LaMnAsO6 (P312)

LaMnAsO6 was modelled from LaMnSbO6 (P312; itself a constructed crystal) by replacing Sb by As.

How was it computed?
Our DFT code relaxed the cell in HSE06, with our DFT code's soft PAW datasets, plane waves to 420 eV, Gaussian smearing of 0.02 eV. A copy was also relaxed with r2SCAN (our DFT code) and the machine-learned potential PET-OMat-S.

Computing times, on virtual CPUs of a shared AMD EPYC server
Method | k-points | One run
HSE06 (our DFT code) | 6×6×5 | 81 s on 4 CPUs
r2SCAN (our DFT code) | 6×6×5 | 78 s on 1 CPU
r2SCAN+rVV10 (our DFT code) | 6×6×5 | 47 s on 1 CPU
MS0 (VASP) | 6×6×5 | not given
PET-OMat-S | n/a | under 1 s on 1 CPU
PBEsol+DMFT (w2dynamics) | 10×10×8 | not given
One run is the wall time to compute the 9-atom cell from scratch, at fixed geometry with those k-points, plus any analysis of its bands, orbitals and charges, which differs between methods. DMFT's k-points and times are for primitive cells, which can have fewer atoms, and one run covers its bands and all the iterations of its loop.

The formation energy's elemental references include antiferromagnetic fcc Mn. Bulk LaMnAsO6 was computed with parallel spins. At its relaxed geometry under PBEsol, the lower of two antiparallel starts ends within 15 meV per magnetic atom, so the true order is left open.

Where are the atoms?
data_LaMnAsO6
_symmetry_space_group_name_H-M 'P312'
_symmetry_Int_Tables_number 149
_cell_length_a 4.922
_cell_length_b 4.922
_cell_length_c 5.205
_cell_angle_alpha 90
_cell_angle_beta 90
_cell_angle_gamma 120
loop_
_atom_site_label
_atom_site_fract_x
_atom_site_fract_y
_atom_site_fract_z
O1 0.3834 0.009 0.3016
Mn1 0.3333 0.6667 0.5
As1 0.6667 0.3333 0.5
La1 0 0 0

What does the calculation predict?
Property | Method and value
Band gap (eV) | HSE06 gives 4.07, r2SCAN gives 2.31
Formation energy (eV/atom) | HSE06 gives −2.185, r2SCAN gives −2.384
Spin moment per atom (μB) | HSE06 gives 0.33, r2SCAN gives 0.33
Volume per atom (Å³) | HSE06 gives 12.14, r2SCAN gives 12.23, PET-OMat-S gives 12.64
Bulk modulus (GPa) | PET-OMat-S gives 145
Harmonic-mean electron mass (m_e) | r2SCAN gives 1.226

PBEsol in our DFT code disagrees on the band gap, giving 1.20 eV. Dynamical mean-field theory (PBEsol+DMFT in w2dynamics; U = 6.8 eV and J = 0.76 eV on Mn d; a static U of 2 eV on As p and 8 eV on O p; no 4f states) describes the paramagnet at 600 K. Such results depend on U and J, and a gap is typically 0.6 eV off. The paramagnet is an insulator, whose states are 63% Mn d just below the gap and 82% just above. It has a gap of about 2.8 eV and unscreened d moments of up to 3.0 μB.

What is known of its stability?
At 0 K, HSE06 finds no imaginary vibration at the zone centre.